Relaxed structures from a DFT study of these cases, among others:
- an antiparallel bilayer of PtSe2 on ZrS2 in AbC AcB stacking; sites lettered from the bottom, anions in capitals, strained to a common lattice
- an antiparallel bilayer of PtSe2 on ZrS2 in AbC BaC stacking; sites lettered from the bottom, anions in capitals, strained to a common lattice
- an antiparallel bilayer of PtSe2 on ZrS2 midway between AbC AcB and AbC BaC stacking; sites lettered from the bottom, anions in capitals, strained to a common lattice
- an antiparallel bilayer of PtSe2 on ZrS2 in AbC CbA stacking; sites lettered from the bottom, anions in capitals, strained to a common lattice
- an antiparallel bilayer of PtSe2 on ZrS2 sliding from AbC AcB to AbC BaC stacking; sites lettered from the bottom, anions in capitals, strained to a common lattice
- an antiparallel bilayer of PtSe2 on ZrS2 with its upper layer shifted 1/6 of the cell's long diagonal from AbC CbA stacking; sites lettered from the bottom, anions in capitals, strained to a common lattice
- an antiparallel bilayer of PtSe2 on ZrS2 with its upper layer shifted 5/12 of the cell's long diagonal from AbC CbA stacking; sites lettered from the bottom, anions in capitals, strained to a common lattice
- an antiparallel bilayer of PtSe2 on ZrS2 with its upper layer shifted 7/12 of the cell's long diagonal from AbC CbA stacking; sites lettered from the bottom, anions in capitals, strained to a common lattice

They can include metastable forms, forms that only their symmetry keeps from distorting, and reference structures, such as a clean host or a free molecule. Many lattices were held, and may come from another functional.

A free-standing sheet (1 Pt, 2 S, 2 Se and 1 Zr atoms), relaxed in r2SCAN+rVV10:
6
Lattice="3.1888 -1.841 0 3.1888 1.841 0 0 0 23" pbc="T T F"
S 0 0 6.902
Zr 2.126 0 8.342
S 4.252 0 9.782
Se 4.252 0 13.438
Pt 2.126 0 14.768
Se 0 0 16.098

A free-standing sheet (1 Pt, 2 S, 2 Se and 1 Zr atoms), relaxed in r2SCAN+rVV10 with the layers' lateral shift held:
6
Lattice="3.1888 -1.841 0 3.1888 1.841 0 0 0 23" pbc="T T F"
S 0.001 0 7.029
Zr 2.129 0 8.469
S 4.248 0 9.91
Se 5.317 0 13.312
Pt 3.188 0 14.641
Se 1.062 0 15.97

A free-standing sheet (1 Pt, 2 S, 2 Se and 1 Zr atoms), relaxed in r2SCAN+rVV10:
6
Lattice="3.1888 -1.841 0 3.1888 1.841 0 0 0 23" pbc="T T F"
S 0 0 7.194
Zr 2.126 0 8.633
S 4.252 0 10.076
Se 0 0 13.147
Pt 4.252 0 14.475
Se 2.126 0 15.806

A free-standing sheet (1 Pt, 2 S, 2 Se and 1 Zr atoms), relaxed in r2SCAN+rVV10 with the layers' lateral shift held:
6
Lattice="3.1888 -1.841 0 3.1888 1.841 0 0 0 23" pbc="T T F"
S 6.377 0 7.163
Zr 2.125 0 8.602
S 4.253 0 10.045
Se 0.531 0 13.178
Pt 4.783 0 14.506
Se 2.658 0 15.837

A free-standing sheet (1 Pt, 2 S, 2 Se and 1 Zr atoms), relaxed in r2SCAN+rVV10 with the layers' lateral shift held:
6
Lattice="3.1888 -1.841 0 3.1888 1.841 0 0 0 23" pbc="T T F"
S 0 0 7.134
Zr 2.126 0 8.573
S 4.252 0 10.015
Se 1.063 0 13.208
Pt 5.314 0 14.535
Se 3.189 0 15.866

A free-standing sheet (1 Pt, 2 S, 2 Se and 1 Zr atoms), relaxed in r2SCAN+rVV10 with the layers' lateral shift held:
6
Lattice="3.1888 -1.841 0 3.1888 1.841 0 0 0 23" pbc="T T F"
S 0 0 7.143
Zr 2.127 0 8.582
S 4.251 0 10.024
Se 1.595 0 13.199
Pt 5.845 0 14.526
Se 3.72 0 15.857

A free-standing sheet (1 Pt, 2 S, 2 Se and 1 Zr atoms), relaxed in r2SCAN+rVV10:
6
Lattice="3.1888 -1.841 0 3.1888 1.841 0 0 0 23" pbc="T T F"
S 0 0 7.166
Zr 2.126 0 8.605
S 4.252 0 10.047
Se 2.126 0 13.176
Pt 0 0 14.502
Se 4.252 0 15.834

A free-standing sheet (1 Pt, 2 S, 2 Se and 1 Zr atoms), relaxed in r2SCAN+rVV10 with the layers' lateral shift held:
6
Lattice="3.1888 -1.841 0 3.1888 1.841 0 0 0 23" pbc="T T F"
S 0 0 7.019
Zr 2.123 0 8.459
S 4.255 0 9.899
Se 3.186 0 13.322
Pt 1.064 0 14.651
Se 5.315 0 15.981

A free-standing sheet (1 Pt, 2 S, 2 Se and 1 Zr atoms), relaxed in rev-vdW-DF2:
6
Lattice="3.192 -1.8429 0 3.192 1.8429 0 0 0 23" pbc="T T F"
S 0 0 6.934
Zr 2.128 0 8.379
S 4.256 0 9.824
Se 4.256 0 13.373
Pt 2.128 0 14.719
Se 0 0 16.065

A free-standing sheet (1 Pt, 2 S, 2 Se and 1 Zr atoms), relaxed in rev-vdW-DF2 with the layers' lateral shift held:
6
Lattice="3.192 -1.8429 0 3.192 1.8429 0 0 0 23" pbc="T T F"
S 0.001 0 7.055
Zr 2.131 0 8.499
S 4.253 0 9.946
Se 5.322 0 13.252
Pt 3.191 0 14.598
Se 1.063 0 15.945

A free-standing sheet (1 Pt, 2 S, 2 Se and 1 Zr atoms), relaxed in rev-vdW-DF2:
6
Lattice="3.192 -1.8429 0 3.192 1.8429 0 0 0 23" pbc="T T F"
S 0 0 7.214
Zr 2.128 0 8.656
S 4.256 0 10.108
Se 0 0 13.093
Pt 4.256 0 14.438
Se 2.128 0 15.786

A free-standing sheet (1 Pt, 2 S, 2 Se and 1 Zr atoms), relaxed in rev-vdW-DF2 with the layers' lateral shift held:
6
Lattice="3.192 -1.8429 0 3.192 1.8429 0 0 0 23" pbc="T T F"
S 6.383 0 7.186
Zr 2.128 0 8.629
S 4.257 0 10.08
Se 0.531 0 13.121
Pt 4.788 0 14.465
Se 2.661 0 15.813

A free-standing sheet (1 Pt, 2 S, 2 Se and 1 Zr atoms), relaxed in rev-vdW-DF2 with the layers' lateral shift held:
6
Lattice="3.192 -1.8429 0 3.192 1.8429 0 0 0 23" pbc="T T F"
S 0 0 7.159
Zr 2.128 0 8.601
S 4.256 0 10.051
Se 1.064 0 13.149
Pt 5.319 0 14.493
Se 3.193 0 15.841

A free-standing sheet (1 Pt, 2 S, 2 Se and 1 Zr atoms), relaxed in rev-vdW-DF2 with the layers' lateral shift held:
6
Lattice="3.192 -1.8429 0 3.192 1.8429 0 0 0 23" pbc="T T F"
S 0 0 7.171
Zr 2.13 0 8.613
S 4.254 0 10.063
Se 1.597 0 13.138
Pt 5.851 0 14.481
Se 3.724 0 15.829

A free-standing sheet (1 Pt, 2 S, 2 Se and 1 Zr atoms), relaxed in rev-vdW-DF2:
6
Lattice="3.192 -1.8429 0 3.192 1.8429 0 0 0 23" pbc="T T F"
S 0 0 7.195
Zr 2.128 0 8.636
S 4.256 0 10.086
Se 2.128 0 13.115
Pt 0 0 14.457
Se 4.256 0 15.806

A free-standing sheet (1 Pt, 2 S, 2 Se and 1 Zr atoms), relaxed in rev-vdW-DF2 with the layers' lateral shift held:
6
Lattice="3.192 -1.8429 0 3.192 1.8429 0 0 0 23" pbc="T T F"
S 0 0 7.046
Zr 2.125 0 8.49
S 4.259 0 9.937
Se 3.19 0 13.261
Pt 1.066 0 14.606
Se 5.32 0 15.953

A free-standing sheet (1 Pt, 2 S, 2 Se and 1 Zr atoms), relaxed in optB86b-vdW:
6
Lattice="3.1886 -1.8409 0 3.1886 1.8409 0 0 0 23" pbc="T T F"
S 0 0 6.931
Zr 2.126 0 8.378
S 4.251 0 9.825
Se 4.251 0 13.373
Pt 2.126 0 14.721
Se 0 0 16.069

A free-standing sheet (1 Pt, 2 S, 2 Se and 1 Zr atoms), relaxed in optB86b-vdW with the layers' lateral shift held:
6
Lattice="3.1886 -1.8409 0 3.1886 1.8409 0 0 0 23" pbc="T T F"
S 0.001 0 7.051
Zr 2.128 0 8.497
S 4.248 0 9.946
Se 5.317 0 13.254
Pt 3.187 0 14.601
Se 1.062 0 15.949

A free-standing sheet (1 Pt, 2 S, 2 Se and 1 Zr atoms), relaxed in optB86b-vdW:
6
Lattice="3.1886 -1.8409 0 3.1886 1.8409 0 0 0 23" pbc="T T F"
S 0 0 7.209
Zr 2.126 0 8.653
S 4.251 0 10.106
Se 0 0 13.096
Pt 4.251 0 14.442
Se 2.126 0 15.791

A free-standing sheet (1 Pt, 2 S, 2 Se and 1 Zr atoms), relaxed in optB86b-vdW with the layers' lateral shift held:
6
Lattice="3.1886 -1.8409 0 3.1886 1.8409 0 0 0 23" pbc="T T F"
S 6.377 0 7.182
Zr 2.125 0 8.626
S 4.253 0 10.078
Se 0.53 0 13.123
Pt 4.783 0 14.469
Se 2.658 0 15.818

A free-standing sheet (1 Pt, 2 S, 2 Se and 1 Zr atoms), relaxed in optB86b-vdW with the layers' lateral shift held:
6
Lattice="3.1886 -1.8409 0 3.1886 1.8409 0 0 0 23" pbc="T T F"
S 0 0 7.153
Zr 2.126 0 8.598
S 4.251 0 10.049
Se 1.063 0 13.152
Pt 5.314 0 14.497
Se 3.189 0 15.847

A free-standing sheet (1 Pt, 2 S, 2 Se and 1 Zr atoms), relaxed in optB86b-vdW with the layers' lateral shift held:
6
Lattice="3.1886 -1.8409 0 3.1886 1.8409 0 0 0 23" pbc="T T F"
S 0 0 7.165
Zr 2.127 0 8.609
S 4.25 0 10.061
Se 1.595 0 13.141
Pt 5.845 0 14.485
Se 3.72 0 15.835

A free-standing sheet (1 Pt, 2 S, 2 Se and 1 Zr atoms), relaxed in optB86b-vdW:
6
Lattice="3.1886 -1.8409 0 3.1886 1.8409 0 0 0 23" pbc="T T F"
S 0 0 7.188
Zr 2.126 0 8.632
S 4.251 0 10.083
Se 2.126 0 13.119
Pt 0 0 14.462
Se 4.251 0 15.812

A free-standing sheet (1 Pt, 2 S, 2 Se and 1 Zr atoms), relaxed in optB86b-vdW with the layers' lateral shift held:
6
Lattice="3.1886 -1.8409 0 3.1886 1.8409 0 0 0 23" pbc="T T F"
S 0 0 7.043
Zr 2.123 0 8.488
S 4.255 0 9.937
Se 3.186 0 13.262
Pt 1.064 0 14.609
Se 5.315 0 15.957

A free-standing sheet (1 Pt, 2 S, 2 Se and 1 Zr atoms), relaxed in LDA:
6
Lattice="3.1548 -1.8214 0 3.1548 1.8214 0 0 0 23" pbc="T T F"
S 0 0 7.035
Zr 2.103 0 8.463
S 4.206 0 9.893
Se 4.206 0 13.329
Pt 2.103 0 14.647
Se 0 0 15.964

A free-standing sheet (1 Pt, 2 S, 2 Se and 1 Zr atoms), relaxed in LDA with the layers' lateral shift held:
6
Lattice="3.1548 -1.8214 0 3.1548 1.8214 0 0 0 23" pbc="T T F"
S 0 0 7.16
Zr 2.104 0 8.587
S 4.205 0 10.02
Se 5.259 0 13.204
Pt 3.154 0 14.522
Se 1.051 0 15.84

A free-standing sheet (1 Pt, 2 S, 2 Se and 1 Zr atoms), relaxed in LDA:
6
Lattice="3.1548 -1.8214 0 3.1548 1.8214 0 0 0 23" pbc="T T F"
S 0 0 7.326
Zr 2.103 0 8.751
S 4.206 0 10.191
Se 0 0 13.037
Pt 4.206 0 14.355
Se 2.103 0 15.673

A free-standing sheet (1 Pt, 2 S, 2 Se and 1 Zr atoms), relaxed in LDA with the layers' lateral shift held:
6
Lattice="3.1548 -1.8214 0 3.1548 1.8214 0 0 0 23" pbc="T T F"
S 0 0 7.299
Zr 2.103 0 8.724
S 4.207 0 10.162
Se 0.525 0 13.065
Pt 4.732 0 14.382
Se 2.63 0 15.701

A free-standing sheet (1 Pt, 2 S, 2 Se and 1 Zr atoms), relaxed in LDA with the layers' lateral shift held:
6
Lattice="3.1548 -1.8214 0 3.1548 1.8214 0 0 0 23" pbc="T T F"
S 0 0 7.269
Zr 2.104 0 8.694
S 4.206 0 10.131
Se 1.051 0 13.095
Pt 5.257 0 14.412
Se 3.156 0 15.731

A free-standing sheet (1 Pt, 2 S, 2 Se and 1 Zr atoms), relaxed in LDA with the layers' lateral shift held:
6
Lattice="3.1548 -1.8214 0 3.1548 1.8214 0 0 0 23" pbc="T T F"
S 6.309 0 7.282
Zr 2.106 0 8.706
S 4.205 0 10.143
Se 1.578 0 13.084
Pt 5.783 0 14.399
Se 3.681 0 15.719

A free-standing sheet (1 Pt, 2 S, 2 Se and 1 Zr atoms), relaxed in LDA:
6
Lattice="3.1548 -1.8214 0 3.1548 1.8214 0 0 0 23" pbc="T T F"
S 0 0 7.309
Zr 2.103 0 8.732
S 4.206 0 10.17
Se 2.103 0 13.058
Pt 0 0 14.372
Se 4.206 0 15.692

A free-standing sheet (1 Pt, 2 S, 2 Se and 1 Zr atoms), relaxed in LDA with the layers' lateral shift held:
6
Lattice="3.1548 -1.8214 0 3.1548 1.8214 0 0 0 23" pbc="T T F"
S 0.001 0 7.148
Zr 2.101 0 8.575
S 4.208 0 10.007
Se 3.154 0 13.217
Pt 1.053 0 14.534
Se 5.257 0 15.852

A free-standing sheet (1 Pt, 2 S, 2 Se and 1 Zr atoms), relaxed in r2SCAN+rVV10 with the layers' lateral shift held:
6
Lattice="3.1888 -1.841 0 3.1888 1.841 0 0 0 23" pbc="T T F"
S 3.188 1.84 7.086
Zr 2.126 -0.002 8.526
S 4.252 0.003 9.967
Se 1.063 0.457 13.255
Pt 5.314 0.462 14.583
Se 3.189 0.462 15.914
